Relaxed structures: Pm-3m LaSn3(110) on Fm-3m Co2FeGa(110)

2 cells of LaSn3(110) on 3 of Co2FeGa(110), with [1-10] along [1-1-2]; the film is strained by +2.4% and +2.4% in the plane and −1.5% along its normal. The learned potential PET-MAD placed the film on the substrate, for up to three pairs of terminations. DFT then relaxed up to 6 Å on each side of the interface, with the rest of the substrate held and the rest of the film rigid, and the same atoms of each slab alone.

The interface (36 Co, 18 Fe, 18 Ga, 8 La and 24 Sn atoms), relaxed in r2SCAN+rVV10:
104
Lattice="3.9973 5.653 0 -7.9945 5.653 0 0 0 38.4" pbc="T T F"
Co 0 1.413 7.358
Fe -1.999 2.826 7.358
Fe 1.999 2.827 7.358
Co -3.997 4.24 7.358
Co 0 4.24 7.358
Ga -5.996 5.653 7.358
Ga -1.999 5.653 7.358
Ga 1.999 5.653 7.358
Co -3.997 7.066 7.358
Co 0 7.066 7.358
Fe -1.999 8.479 7.358
Co -3.997 9.893 7.358
Fe 0 0 9.357
Co -1.999 1.413 9.357
Ga -3.997 2.827 9.357
Ga 0 2.826 9.357
Co -5.996 4.24 9.357
Co -1.999 4.24 9.357
Co 1.999 4.24 9.357
Fe -3.997 5.653 9.357
Fe 0 5.653 9.357
Co -5.996 7.066 9.357
Co -1.999 7.066 9.357
Ga -3.997 8.479 9.357
Co 0 1.413 11.356
Fe -1.999 2.826 11.356
Fe 1.999 2.827 11.356
Co -3.997 4.24 11.356
Co 0 4.24 11.356
Ga -5.996 5.653 11.356
Ga -1.999 5.653 11.356
Ga 1.999 5.653 11.356
Co -3.997 7.066 11.356
Co 0 7.066 11.356
Fe -1.999 8.479 11.356
Co -3.997 9.893 11.356
Ga -0.001 2.825 13.336
Fe -0.004 5.663 13.348
Fe -3.996 11.295 13.35
Ga -3.994 2.825 13.355
Co -1.998 4.242 13.372
Co 1.996 4.256 13.356
Fe -3.996 5.653 13.35
Co -5.996 7.06 13.371
Co -2.003 7.087 13.377
Co 1.997 7.052 13.357
Ga -4.003 8.483 13.354
Co -1.998 9.876 13.376
Co 0.012 1.413 15.335
Fe -1.993 2.785 15.336
Fe 1.995 2.867 15.332
Co -0.007 4.24 15.335
Ga -1.995 5.707 15.347
Co -3.98 4.248 15.367
Ga -5.996 5.601 15.351
Ga 2.003 5.652 15.395
Co -4.01 7.064 15.365
Co 0.005 7.078 15.39
Fe -1.995 8.483 15.447
Co -3.995 9.874 15.398
Co -1.982 4.228 17.208
Co -6.012 7.083 17.212
Fe -0.023 0.06 17.263
Fe 0.03 5.588 17.261
Fe -3.993 5.655 17.329
Ga -0.002 2.826 17.364
Ga -4.029 2.919 17.378
Ga -3.96 8.38 17.382
Co 2.043 4.215 17.466
Co 1.96 7.083 17.471
Co -6.029 4.324 17.565
Co -1.954 6.978 17.561
Sn 0.299 6.824 19.607
Sn -4.259 10.144 19.61
La -1.941 4.184 19.725
La -6.064 7.128 19.727
Sn -2.787 7.346 20.217
Sn -5.137 4.097 20.573
Sn -0.986 1.411 21.38
Sn 0.986 4.248 21.352
La -0.061 7.107 22.846
Sn -2.076 4.285 22.919
Sn -5.953 6.932 22.917
La -3.984 9.8 22.855
Sn -1.031 1.37 24.542
Sn -5.028 4.197 24.542
Sn 0.968 4.197 24.542
Sn -3.03 7.023 24.542
La -2.03 4.197 26.207
La -6.028 7.023 26.207
Sn -0.032 7.023 26.207
Sn -4.029 9.85 26.207
Sn -1.062 1.328 27.816
Sn -5.059 4.154 27.816
Sn 1.006 4.249 27.812
Sn -2.992 7.075 27.812
La -0.034 7.029 29.495
La -4.031 9.855 29.495
Sn -2.035 4.201 29.611
Sn -6.032 7.027 29.611
Sn -0.869 1.607 30.95
Sn -4.866 4.433 30.95
Sn 0.803 3.979 30.951
Sn -3.195 6.806 30.951

The strained slab of Pm-3m LaSn3(110) alone (8 La and 24 Sn atoms), relaxed in r2SCAN+rVV10:
32
Lattice="3.9973 5.653 0 -7.9945 5.653 0 0 0 25.6" pbc="T T F"
Sn -0.221 7.135 7.103
Sn -4.218 9.961 7.103
La -2.209 4.301 7.415
La -6.207 7.128 7.415
Sn -1.308 1.334 8.69
Sn -5.305 4.161 8.69
Sn 0.888 4.44 8.691
Sn -3.109 7.266 8.691
Sn -2.213 4.307 10.543
Sn -6.211 7.134 10.543
La -0.207 7.128 10.533
La -4.204 9.954 10.533
Sn -1.208 1.477 12.108
Sn -5.205 4.303 12.108
Sn 0.79 4.303 12.108
Sn -3.207 7.13 12.108
La -2.207 4.303 13.773
La -6.205 7.13 13.773
Sn -0.209 7.13 13.773
Sn -4.206 9.956 13.773
Sn -1.239 1.435 15.382
Sn -5.236 4.261 15.382
Sn 0.828 4.356 15.378
Sn -3.169 7.182 15.378
La -0.211 7.135 17.061
La -4.208 9.962 17.061
Sn -2.212 4.308 17.177
Sn -6.209 7.134 17.177
Sn -1.046 1.713 18.516
Sn 0.625 4.086 18.517
Sn -5.044 4.54 18.516
Sn -3.372 6.912 18.517

The interface (36 Co, 18 Fe, 18 Ga, 8 La and 24 Sn atoms), relaxed in r2SCAN+rVV10:
104
Lattice="3.9973 5.653 0 -7.9945 5.653 0 0 0 38.4" pbc="T T F"
Co 0 1.413 7.069
Fe -1.999 2.826 7.069
Fe 1.999 2.827 7.069
Co -3.997 4.24 7.069
Co 0 4.24 7.069
Ga -5.996 5.653 7.069
Ga -1.999 5.653 7.069
Ga 1.999 5.653 7.069
Co -3.997 7.066 7.069
Co 0 7.066 7.069
Fe -1.999 8.479 7.069
Co -3.997 9.893 7.069
Fe 0 0 9.068
Co -1.999 1.413 9.068
Ga -3.997 2.827 9.068
Ga 0 2.826 9.068
Co -5.996 4.24 9.068
Co -1.999 4.24 9.068
Co 1.999 4.24 9.068
Fe -3.997 5.653 9.068
Fe 0 5.653 9.068
Co -5.996 7.066 9.068
Co -1.999 7.066 9.068
Ga -3.997 8.479 9.068
Co 0 1.413 11.066
Fe -1.999 2.826 11.066
Fe 1.999 2.827 11.066
Co -3.997 4.24 11.066
Co 0 4.24 11.066
Ga -5.996 5.653 11.066
Ga -1.999 5.653 11.066
Ga 1.999 5.653 11.066
Co -3.997 7.066 11.066
Co 0 7.066 11.066
Fe -1.999 8.479 11.066
Co -3.997 9.893 11.066
Fe -0.003 5.649 13.049
Ga -3.998 2.833 13.057
Ga 0.004 2.81 13.069
Co -1.996 4.232 13.067
Co 1.996 4.231 13.083
Co -5.993 4.256 13.084
Fe -7.992 5.653 13.064
Fe -3.996 5.654 13.064
Co -5.992 7.056 13.089
Co -2 7.076 13.071
Co 1.997 7.056 13.067
Ga -3.997 8.484 13.063
Fe -1.996 2.796 15.045
Ga -2.004 5.652 15.046
Co 0.008 1.396 15.114
Co -3.991 4.242 15.083
Co -0.005 4.237 15.056
Ga -5.982 5.661 15.131
Ga 2.001 5.655 15.059
Co -3.995 7.074 15.087
Co -0.004 7.065 15.054
Fe -5.992 8.457 15.08
Fe -2 8.506 15.063
Co -3.984 9.899 15.081
Co -2.014 4.147 17.003
Fe -3.981 5.687 17.047
Fe 0.002 5.658 16.979
Co -2.02 7.113 17.009
Ga -0.052 8.447 17.05
Ga 0.039 2.883 17.052
Co 2.001 4.258 17.05
Co 2.01 7.012 17.132
Ga -4.029 8.507 17.084
Fe -3.993 11.24 17.068
Co -5.982 4.232 17.169
Co -5.997 7.067 17.246
Sn -1.882 5.597 19.014
Sn -2.411 2.701 19.326
Sn 0.134 1.338 19.403
Sn -5.173 5.499 19.456
La 1.346 4.87 19.74
La -2.92 8.369 20.001
Sn -5.815 7.941 21.621
Sn -1.72 5.448 21.859
Sn 0.035 8.032 21.86
Sn -3.955 10.845 21.92
Sn 1.17 5.295 23.245
La -0.803 2.49 23.357
La -4.855 5.273 23.356
Sn -2.917 8.101 23.366
Sn -1.87 5.228 25.071
Sn -5.867 8.054 25.071
Sn 0.129 8.054 25.071
Sn -3.868 10.881 25.071
Sn -0.874 2.417 26.698
Sn -4.871 5.243 26.698
La 1.144 5.255 26.651
La -2.853 8.082 26.651
Sn -1.884 5.21 28.246
Sn -5.881 8.037 28.246
Sn 0.013 7.884 28.444
Sn -3.984 10.711 28.444
La -0.839 2.447 29.89
La -4.836 5.273 29.89
Sn 1.131 5.295 30.352
Sn -2.866 8.121 30.352
Sn 0.079 8.015 31.398
Sn -3.919 10.841 31.398

The strained slab of Pm-3m LaSn3(110) alone (8 La and 24 Sn atoms), relaxed in r2SCAN+rVV10:
32
Lattice="3.9973 5.653 0 -7.9945 5.653 0 0 0 25.92" pbc="T T F"
Sn -2.037 4.99 6.602
Sn 0.227 8.178 6.576
Sn -1.034 2.442 7.975
Sn -4.77 5.082 7.977
La 0.966 5.271 8.197
La -2.769 7.912 8.196
Sn -5.891 8.008 9.588
Sn -1.948 5.112 9.748
Sn 0.109 8.019 9.816
Sn -3.92 10.8 9.803
La -0.841 2.399 11.429
Sn 1.237 5.115 11.403
La -4.869 5.244 11.429
Sn -3 8.107 11.402
Sn -1.876 5.206 13.066
Sn -5.874 8.033 13.066
Sn 0.122 8.033 13.066
Sn -3.875 10.859 13.066
La 1.138 5.234 14.647
La -2.859 8.06 14.647
Sn -0.88 2.395 14.693
Sn -4.878 5.222 14.693
Sn -1.89 5.189 16.241
Sn -5.887 8.015 16.241
Sn 0.007 7.863 16.439
Sn -3.99 10.689 16.439
La -0.845 2.425 17.886
La -4.842 5.252 17.886
Sn 1.125 5.273 18.348
Sn -2.872 8.1 18.348
Sn 0.072 7.994 19.394
Sn -3.925 10.82 19.394

The interface (36 Co, 18 Fe, 18 Ga, 8 La and 24 Sn atoms), relaxed in r2SCAN+rVV10:
104
Lattice="3.9973 5.653 0 -7.9945 5.653 0 0 0 38.4" pbc="T T F"
Co 0 1.413 7.351
Fe -1.999 2.826 7.351
Fe 1.999 2.827 7.351
Co -3.997 4.24 7.351
Co 0 4.24 7.351
Ga -5.996 5.653 7.351
Ga -1.999 5.653 7.351
Ga 1.999 5.653 7.351
Co -3.997 7.066 7.351
Co 0 7.066 7.351
Fe -1.999 8.479 7.351
Co -3.997 9.893 7.351
Fe 0 0 9.35
Co -1.999 1.413 9.35
Ga -3.997 2.827 9.35
Ga 0 2.826 9.35
Co -5.996 4.24 9.35
Co -1.999 4.24 9.35
Co 1.999 4.24 9.35
Fe -3.997 5.653 9.35
Fe 0 5.653 9.35
Co -5.996 7.066 9.35
Co -1.999 7.066 9.35
Ga -3.997 8.479 9.35
Co 0 1.413 11.348
Fe -1.999 2.826 11.348
Fe 1.999 2.827 11.348
Co -3.997 4.24 11.348
Co 0 4.24 11.348
Ga -5.996 5.653 11.348
Ga -1.999 5.653 11.348
Ga 1.999 5.653 11.348
Co -3.997 7.066 11.348
Co 0 7.066 11.348
Fe -1.999 8.479 11.348
Co -3.997 9.893 11.348
Fe -0.001 0.007 13.322
Ga -4 2.842 13.341
Ga -0.003 2.829 13.347
Fe -3.994 5.644 13.349
Fe -0.001 5.654 13.338
Ga -3.997 8.469 13.347
Co -2.003 1.423 13.364
Co -1.999 4.247 13.376
Co 1.997 4.237 13.357
Co -5.997 7.066 13.358
Co -1.997 7.052 13.37
Co -2.004 9.887 13.359
Co 0.007 1.39 15.345
Ga -5.979 5.644 15.35
Ga 1.992 5.651 15.341
Co -0.009 7.092 15.344
Co -3.998 9.942 15.314
Fe -1.993 2.832 15.377
Fe 1.995 2.829 15.351
Co -3.989 4.225 15.404
Co -0.009 4.243 15.371
Ga -2.01 5.646 15.419
Co -3.994 7.035 15.367
Fe -2.004 8.459 15.352
Fe -0.032 5.736 17.219
Ga -4.036 8.574 17.182
Fe 0.012 0.024 17.328
Ga 0.055 2.752 17.321
Co -1.989 9.833 17.33
Co 1.942 4.286 17.415
Fe -3.983 5.606 17.383
Co 2.001 7.037 17.361
Co -5.945 7.054 17.369
Ga -0.005 8.454 17.413
Co -1.95 4.216 17.542
Co -2.055 7.095 17.51
Sn -6.026 5.478 19.512
Sn 0.372 4.773 19.593
Sn -1.65 2.384 19.661
Sn -4.174 7.84 19.666
Sn -2.624 5.304 19.944
La -0.872 8.108 20.846
Sn 1.042 2.287 21.188
La 3.145 5.085 21.24
Sn -5.803 5.113 22.833
Sn -1.944 2.311 22.852
Sn 0.176 5.328 22.883
Sn -3.668 8.088 22.957
La 1.169 2.346 24.47
La -2.829 5.172 24.47
Sn 3.167 5.172 24.47
Sn -0.83 7.999 24.47
Sn -1.829 2.346 26.135
Sn -5.827 5.172 26.135
Sn 0.169 5.172 26.135
Sn -3.828 7.999 26.135
Sn 1.164 2.342 27.682
Sn -2.834 5.168 27.682
La 3.164 5.171 27.673
La -0.833 7.998 27.673
Sn -1.943 2.184 29.619
Sn -5.94 5.011 29.619
Sn 0.276 5.324 29.606
Sn -3.722 8.151 29.606
La 1.166 2.347 30.804
La -2.831 5.173 30.804
Sn 3.162 5.178 31.164
Sn -0.835 8.005 31.164

The strained slab of Pm-3m LaSn3(110) alone (8 La and 24 Sn atoms), relaxed in r2SCAN+rVV10:
32
Lattice="3.9973 5.653 0 -7.9945 5.653 0 0 0 25.6" pbc="T T F"
Sn -0.941 1.887 7.044
Sn 0.748 4.276 7.046
Sn -4.938 4.714 7.046
Sn -3.25 7.103 7.047
Sn -2.095 4.494 8.395
Sn -6.093 7.321 8.395
La -0.094 7.32 8.528
La -4.093 10.148 8.528
Sn -1.113 1.638 10.202
Sn -5.112 4.462 10.204
Sn 0.927 4.521 10.205
Sn -3.07 7.348 10.205
La -2.093 4.489 11.824
La -6.09 7.316 11.824
Sn -0.094 7.316 11.824
Sn -4.092 10.142 11.824
Sn -1.094 1.663 13.489
Sn -5.091 4.489 13.489
Sn 0.905 4.489 13.489
Sn -3.092 7.316 13.489
Sn -2.098 4.485 15.036
Sn -6.095 7.312 15.036
La -0.098 7.314 15.028
La -4.095 10.141 15.028
Sn -1.207 1.501 16.973
Sn -5.204 4.328 16.973
Sn 1.011 4.641 16.961
Sn -2.986 7.468 16.961
La -2.096 4.49 18.158
La -6.093 7.316 18.158
Sn -0.1 7.322 18.518
Sn -4.097 10.148 18.518
